Relaxed structures: P63/mmc Ru(10-11) on Fm-3m Cu(100)

4 cells of Ru(10-11) on 8 of Cu(100), with [11-2-3] along [011]; the film is strained by +0.8% and −3.8% in the plane and +1.1% along its normal. The learned potential PET-MAD placed the film on the substrate, for up to three pairs of terminations. DFT then relaxed up to 6 Å on each side of the interface, with the rest of the substrate held and the rest of the film rigid, and the same atoms of each slab alone.

The interface (Cu56Ru48), relaxed in r2SCAN+rVV10:
104
Lattice="-5.0479 0 0 -2.5239 -10.0957 0 0 0 38.4" pbc="T T F"
Cu -5.048 -7.573 7.661
Cu -2.524 -7.573 7.661
Cu -5.048 -5.049 7.661
Cu -2.524 -5.049 7.661
Cu -5.048 -2.525 7.661
Cu -2.524 -2.525 7.661
Cu -2.524 -0.001 7.661
Cu 0 -0.001 7.661
Cu -6.311 -8.835 9.379
Cu -3.787 -8.835 9.379
Cu -6.311 -6.311 9.379
Cu -3.787 -6.311 9.379
Cu -3.787 -3.787 9.379
Cu -1.263 -3.787 9.379
Cu -3.787 -1.263 9.379
Cu -1.263 -1.263 9.379
Cu -5.047 -7.571 11.157
Cu -2.523 -7.571 11.157
Cu -5.047 -5.047 11.157
Cu -2.523 -5.047 11.157
Cu -5.047 -2.523 11.157
Cu -2.523 -2.523 11.157
Cu -2.523 0.001 11.157
Cu 0.001 0.001 11.157
Cu -6.31 -8.834 12.911
Cu -3.786 -8.834 12.911
Cu -6.31 -6.31 12.911
Cu -3.786 -6.31 12.911
Cu -3.786 -3.786 12.911
Cu -1.262 -3.786 12.911
Cu -3.786 -1.262 12.911
Cu -1.262 -1.262 12.911
Cu -7.508 -10.083 14.717
Cu -5.139 -7.598 14.676
Cu -2.575 -7.574 14.719
Cu -5.099 -5.053 14.688
Cu -2.543 -5.066 14.671
Cu -4.976 -2.505 14.693
Cu -2.459 -2.513 14.681
Cu -2.493 -0.009 14.691
Cu -3.833 -8.888 16.447
Cu -4.036 -6.399 16.408
Cu -3.699 -3.825 16.377
Cu -1.2 -3.726 16.462
Cu -3.558 -1.254 16.549
Cu -1.09 -1.258 16.471
Cu -6.311 -8.78 16.566
Cu -6.566 -6.223 16.591
Cu -2.83 -7.706 18.242
Cu -3.478 -5.219 18.326
Cu -4.547 -2.694 18.275
Cu -4.945 -0.142 18.253
Cu -4.912 -9.85 18.459
Cu -5.34 -7.266 18.472
Cu -1.961 -2.318 18.467
Cu -6.029 -4.765 18.596
Ru -6.628 -8.882 20.263
Ru -2.199 -6.365 20.295
Ru -2.885 -3.839 20.319
Ru -3.533 -1.324 20.276
Ru -4.079 -8.205 20.545
Ru -0.97 -0.643 20.545
Ru -4.708 -5.686 20.592
Ru -5.395 -3.163 20.603
Ru -5.226 -9.858 22.266
Ru -5.848 -7.341 22.28
Ru -1.454 -4.814 22.293
Ru -2.087 -2.28 22.288
Ru -2.696 -9.191 22.578
Ru -3.321 -6.669 22.599
Ru -3.973 -4.137 22.61
Ru -4.604 -1.61 22.6
Ru -4.431 -8.313 24.356
Ru -5.065 -5.79 24.363
Ru -5.703 -3.26 24.364
Ru -1.284 -0.735 24.359
Ru -6.953 -7.632 24.683
Ru -2.538 -5.106 24.69
Ru -3.174 -2.579 24.688
Ru -3.802 -0.056 24.679
Ru -3.027 -9.285 26.415
Ru -3.658 -6.761 26.415
Ru -4.289 -4.237 26.415
Ru -4.92 -1.713 26.415
Ru -5.538 -8.604 26.736
Ru -6.169 -6.08 26.736
Ru -1.752 -3.556 26.736
Ru -2.383 -1.032 26.736
Ru -2.245 -7.734 28.511
Ru -2.876 -5.21 28.511
Ru -3.507 -2.686 28.511
Ru -4.138 -0.162 28.511
Ru -4.12 -9.573 28.804
Ru -4.75 -7.049 28.804
Ru -5.381 -4.525 28.804
Ru -0.965 -2.001 28.804
Ru -5.91 -8.717 30.52
Ru -6.541 -6.193 30.52
Ru -2.124 -3.669 30.52
Ru -2.755 -1.145 30.52
Ru -3.363 -8.024 30.78
Ru -3.994 -5.5 30.78
Ru -4.625 -2.976 30.78
Ru -0.208 -0.452 30.78

The strained slab of P63/mmc Ru(10-11) alone (Ru48), relaxed in r2SCAN+rVV10:
48
Lattice="-5.0479 0 0 -2.5239 -10.0957 0 0 0 24" pbc="T T F"
Ru -6.655 -8.917 6.77
Ru -2.238 -6.393 6.77
Ru -2.869 -3.869 6.769
Ru -3.5 -1.345 6.769
Ru -4.097 -8.216 7.04
Ru -4.728 -5.692 7.04
Ru -5.359 -3.168 7.04
Ru -0.942 -0.644 7.04
Ru -5.242 -9.885 8.735
Ru -5.873 -7.361 8.735
Ru -1.456 -4.837 8.735
Ru -2.087 -2.313 8.735
Ru -2.695 -9.201 9.029
Ru -3.326 -6.677 9.029
Ru -3.957 -4.153 9.029
Ru -4.588 -1.629 9.029
Ru -4.439 -8.321 10.816
Ru -5.07 -5.798 10.816
Ru -5.701 -3.274 10.816
Ru -1.284 -0.75 10.816
Ru -6.953 -7.646 11.137
Ru -2.537 -5.122 11.137
Ru -3.167 -2.598 11.137
Ru -3.799 -0.074 11.137
Ru -3.025 -9.3 12.865
Ru -3.656 -6.776 12.865
Ru -4.287 -4.252 12.865
Ru -4.918 -1.728 12.865
Ru -5.536 -8.619 13.186
Ru -6.167 -6.095 13.186
Ru -1.75 -3.571 13.186
Ru -2.381 -1.048 13.186
Ru -2.244 -7.749 14.962
Ru -2.875 -5.225 14.962
Ru -3.506 -2.701 14.962
Ru -4.137 -0.178 14.962
Ru -4.118 -9.588 15.255
Ru -4.749 -7.064 15.255
Ru -5.38 -4.54 15.255
Ru -0.963 -2.017 15.255
Ru -5.908 -8.732 16.97
Ru -6.539 -6.208 16.97
Ru -2.123 -3.684 16.97
Ru -2.753 -1.161 16.97
Ru -3.361 -8.039 17.23
Ru -3.992 -5.515 17.23
Ru -4.623 -2.991 17.23
Ru -0.206 -0.467 17.23
